Relaxed crystal structures

PbBe2(PO4)2 (P21/c), relaxed in r2SCAN+rVV10:
{"group": "P2_1/c", "cell": {"a": 8.123, "b": 9.002, "c": 8.214, "beta": 89.97}, "sites": [["Pb", "4e", 0.2429, 0.0947, 0.3845], ["Be", "4e", 0.0744, 0.0803, 0.7688], ["Be", "4e", 0.4212, 0.6955, 0.4382], ["P", "4e", 0.0689, 0.6976, 0.4346], ["P", "4e", 0.4339, 0.0847, 0.7646], ["O", "4e", 0.031, 0.5918, 0.2915], ["O", "4e", 0.0488, 0.6405, 0.8736], ["O", "4e", 0.0646, 0.1743, 0.934], ["O", "4e", 0.2388, 0.6708, 0.5049], ["O", "4e", 0.2587, 0.1069, 0.6922], ["O", "4e", 0.4413, 0.1792, 0.9189], ["O", "4e", 0.4436, 0.6365, 0.8667], ["O", "4e", 0.4729, 0.5782, 0.2962]]}

AlPO4 (C2221), relaxed in r2SCAN+rVV10:
{"group": "C222_1", "cell": {"a": 6.962, "b": 6.946, "c": 6.797}, "sites": [["Al", "4b", 0, 0.1864, 0.25], ["P", "4a", 0.3163, 0, 0], ["O", "8c", 0.1921, 0.0412, 0.181], ["O", "8c", 0.4428, 0.1741, 0.9545]]}

Li3PO4 (Pmn21), relaxed in r2SCAN+rVV10:
{"group": "Pmn2_1", "cell": {"a": 6.064, "b": 5.194, "c": 4.809}, "sites": [["Li", "4b", 0.2471, 0.3276, 0.986], ["Li", "2a", 0.5, 0.8405, 0.9849], ["P", "2a", 0, 0.8257, -0.0059], ["O", "4b", 0.2089, 0.6862, 0.8874], ["O", "2a", 0, 0.1077, 0.8918], ["O", "2a", 0.5, 0.1798, 0.8149]]}

Na3PO4 (Pmn21), relaxed in r2SCAN+rVV10:
{"group": "Pmn2_1", "cell": {"a": 6.786, "b": 5.849, "c": 5.39}, "sites": [["Na", "4b", 0.2437, 0.3217, 0.986], ["Na", "2a", 0.5, 0.8518, 0.9829], ["P", "2a", 0, 0.8187, -0.0052], ["O", "4b", 0.1875, 0.6951, 0.8989], ["O", "2a", 0, 0.0701, 0.9041], ["O", "2a", 0.5, 0.1872, 0.7809]]}

BeP2O6 (I-42m), relaxed in r2SCAN+rVV10:
{"group": "I-42m", "cell": {"a": 8.102, "c": 8.262}, "sites": [["Be", "4d", 0, 0.5, 0.25], ["P", "8f", 0.2578, 0, 0], ["O", "8i", 0.1364, 0.1364, 0.0709], ["O", "16j", 0.0691, 0.3506, 0.8604]]}

BPO4 (P-43n), relaxed in r2SCAN+rVV10:
{"group": "P-43n", "cell": {"a": 7.728}, "sites": [["P", "6d", 0.25, 0, 0.5], ["B", "6c", 0.25, 0.5, 0], ["O", "24i", 0.138, 0.1449, 0.4246]]}

AlB5P6O24 (P-4), relaxed in r2SCAN+rVV10:
{"group": "P-4", "cell": {"a": 7.838, "c": 7.895}, "sites": [["Al", "1a", 0, 0, 0], ["B", "1b", 0, 0, 0.5], ["B", "4h", 0.5106, 0.2526, 0.2561], ["P", "1c", 0.5, 0.5, 0], ["P", "1d", 0.5, 0.5, 0.5], ["P", "4h", 0.2602, 0.0128, 0.2639], ["O", "4h", 0.6411, 0.1388, 0.1888], ["O", "4h", 0.6241, 0.8487, 0.3381], ["O", "4h", 0.907, 0.1562, 0.8772], ["O", "4h", 0.9387, 0.8554, 0.5987], ["O", "4h", 0.6493, 0.4414, 0.8879], ["O", "4h", 0.637, 0.583, 0.6121]]}

BPO4 (P21/c), relaxed in r2SCAN+rVV10:
{"group": "P2_1/c", "cell": {"a": 9.253, "b": 8.363, "c": 8.235, "beta": 90.32}, "sites": [["B", "4e", 0.4002, 0.0524, 0.2042], ["B", "4e", 0.9008, 0.8258, 0.1162], ["P", "4e", 0.1028, 0.0512, 0.2016], ["P", "4e", 0.6028, 0.8279, 0.115], ["O", "4e", 0.0608, 0.1525, 1.0541], ["O", "4e", 0.2559, -0.0168, 0.1851], ["O", "4e", 0.4378, 0.1522, 0.064], ["O", "4e", 0.2438, 0.3885, 0.348], ["O", "4e", 1.0017, 0.9094, 0.2225], ["O", "4e", 0.0898, 0.1539, 0.3543], ["O", "4e", 0.4104, 0.149, 0.3513], ["O", "4e", 0.501, 0.9211, 0.2243]]}

Na3PO4 (Pnma), relaxed in r2SCAN+rVV10:
{"group": "Pnma", "cell": {"a": 11.766, "b": 6.805, "c": 5.406}, "sites": [["Na", "8d", 0.1618, 0.4953, 0.2826], ["Na", "4c", 0.428, 0.75, 0.2246], ["P", "4c", 0.4087, 0.25, 0.2931], ["O", "8d", 0.347, 0.0633, 0.1979], ["O", "4c", 0.0336, 0.25, 0.2966], ["O", "4c", 0.0942, 0.75, 0.0787]]}

Be2B3P7O24 (C222), relaxed in r2SCAN+rVV10:
{"group": "C222", "cell": {"a": 15.794, "b": 15.786, "c": 7.945}, "sites": [["Be", "4j", 0, 0.5, 0.2513], ["Be", "4k", 0.25, 0.25, 0.742], ["B", "4k", 0.25, 0.25, 0.2412], ["B", "4g", 0, 0.1224, 0], ["B", "4f", 0.1238, 0, 0.5], ["P", "4i", 0, 0, 0.2489], ["P", "4g", 0, 0.3762, 0], ["P", "4f", 0.378, 0, 0.5], ["P", "8l", 0.1272, 0.2408, -0.0023], ["P", "8l", 0.2472, 0.127, 0.4902], ["O", "8l", 0.0344, 0.0716, 0.8621], ["O", "8l", 0.039, 0.4243, 0.1409], ["O", "8l", 0.0673, 0.1748, 0.0736], ["O", "8l", 0.0698, 0.3147, 0.9239], ["O", "8l", 0.178, 0.2071, 0.8554], ["O", "8l", 0.1793, 0.2818, 0.1388], ["O", "8l", 0.0728, 0.032, 0.3592], ["O", "8l", 0.4261, 0.0422, 0.6371], ["O", "8l", 0.1756, 0.0712, 0.5582], ["O", "8l", 0.3159, 0.0652, 0.4103], ["O", "8l", 0.2158, 0.1797, 0.3412], ["O", "8l", 0.2888, 0.1767, 0.6257]]}

Be2B3P7O24 (P2/c), relaxed in r2SCAN+rVV10:
{"group": "P2/c", "cell": {"a": 10.052, "b": 8.986, "c": 8.041, "beta": 90.28}, "sites": [["P", "2e", 0, 0.9777, 0.25], ["Be", "2e", 0, 0.4764, 0.25], ["Be", "2f", 0.5, 0.7806, 0.25], ["B", "2f", 0.5, 0.2626, 0.25], ["B", "4g", 0.1624, 0.1259, 0.0137], ["P", "4g", 0.1638, 0.6255, 0.0255], ["P", "4g", 0.666, 0.3622, 0.5134], ["P", "4g", 0.6589, 0.8884, 0.5225], ["O", "4g", 0.2767, 0.0401, 0.953], ["O", "4g", 0.1112, 0.0737, 0.1756], ["O", "4g", 0.0576, 0.1235, 0.8858], ["O", "4g", 0.2925, 0.5327, 0.9758], ["O", "4g", 0.1204, 0.5817, 0.1944], ["O", "4g", 0.0617, 0.6261, 0.8919], ["O", "4g", 0.7922, 0.2793, 0.4592], ["O", "4g", 0.6165, 0.3228, 0.6815], ["O", "4g", 0.5562, 0.3588, 0.3797], ["O", "4g", 0.7794, 0.7885, 0.4629], ["O", "4g", 0.6103, 0.8312, 0.6905], ["O", "4g", 0.5542, 0.888, 0.3921]]}

Be2B3P7O24 (P2), relaxed in r2SCAN+rVV10:
{"group": "P2", "cell": {"a": 4.408, "b": 20.528, "c": 4.376, "beta": 90.1}, "sites": [["P", "1a", 0, 0, 0], ["P", "1b", 0, 0.0938, 0.5], ["Be", "1d", 0.5, 0.1791, 0.5], ["P", "1c", 0.5, 0.2607, 0], ["P", "1a", 0, 0.3534, 0], ["Be", "1b", 0, 0.439, 0.5], ["P", "1d", 0.5, 0.5204, 0.5], ["B", "1c", 0.5, 0.5993, 0], ["P", "1a", 0, 0.6799, 0], ["B", "1b", 0, 0.7591, 0.5], ["P", "1d", 0.5, 0.84, 0.5], ["B", "1c", 0.5, 0.9192, 0], ["O", "2e", 0.1441, 0.0436, 0.2547], ["O", "2e", 0.253, 0.1276, 0.6536], ["O", "2e", 0.6515, 0.221, 0.7551], ["O", "2e", 0.2481, 0.3043, 0.8495], ["O", "2e", 0.1547, 0.3872, 0.2533], ["O", "2e", 0.2542, 0.4809, 0.6504], ["O", "2e", 0.6416, 0.5646, 0.7543], ["O", "2e", 0.2607, 0.6426, 0.8597], ["O", "2e", 0.1369, 0.7237, 0.2564], ["O", "2e", 0.2395, 0.8026, 0.6393], ["O", "2e", 0.6367, 0.8838, 0.7564], ["O", "2e", 0.2593, 0.9625, 0.8601]]}

Be2BP5O16 (P2), relaxed in r2SCAN+rVV10:
{"group": "P2", "cell": {"a": 4.45, "b": 13.889, "c": 4.423, "beta": 90.06}, "sites": [["P", "1a", 0, 0, 0], ["P", "1b", 0, 0.1377, 0.5], ["Be", "1d", 0.5, 0.2618, 0.5], ["P", "1c", 0.5, 0.3835, 0], ["P", "1a", 0, 0.5198, 0], ["Be", "1b", 0, 0.6443, 0.5], ["P", "1d", 0.5, 0.7657, 0.5], ["B", "1c", 0.5, 0.8807, 0], ["O", "2e", 0.1403, 0.0661, 0.2531], ["O", "2e", 0.2507, 0.1898, 0.6475], ["O", "2e", 0.6471, 0.3272, 0.753], ["O", "2e", 0.2491, 0.4498, 0.8543], ["O", "2e", 0.1486, 0.572, 0.251], ["O", "2e", 0.2521, 0.7097, 0.6462], ["O", "2e", 0.6375, 0.8326, 0.7535], ["O", "2e", 0.26, 0.9471, 0.8619]]}

Be2B3P7O24 (P-4), relaxed in r2SCAN+rVV10:
{"group": "P-4", "cell": {"a": 11.16, "c": 7.957}, "sites": [["P", "1a", 0, 0, 0], ["P", "1b", 0, 0, 0.5], ["Be", "1c", 0.5, 0.5, 0], ["Be", "1d", 0.5, 0.5, 0.5], ["Be", "2g", 0, 0.5, 0.008], ["B", "2g", 0, 0.5, 0.5092], ["B", "4h", 0.1193, 0.1267, 0.2536], ["P", "4h", 0.3808, 0.3735, 0.2531], ["P", "4h", 0.3661, 0.1117, 0.2479], ["P", "4h", 0.1219, 0.3762, 0.2604], ["O", "4h", 0.1029, 0.0453, 0.1106], ["O", "4h", 0.0331, 0.1075, 0.3896], ["O", "4h", 0.4716, 0.3828, 0.3893], ["O", "4h", 0.3866, 0.4599, 0.1114], ["O", "4h", 0.2399, 0.1074, 0.3234], ["O", "4h", 0.3848, 0.2429, 0.1746], ["O", "4h", 0.3841, 0.027, 0.1062], ["O", "4h", 0.4589, 0.1015, 0.3891], ["O", "4h", 0.104, 0.2493, 0.1925], ["O", "4h", 0.2526, 0.381, 0.3399], ["O", "4h", 0.0383, 0.3966, 0.4098], ["O", "4h", 0.113, 0.4679, 0.1254]]}
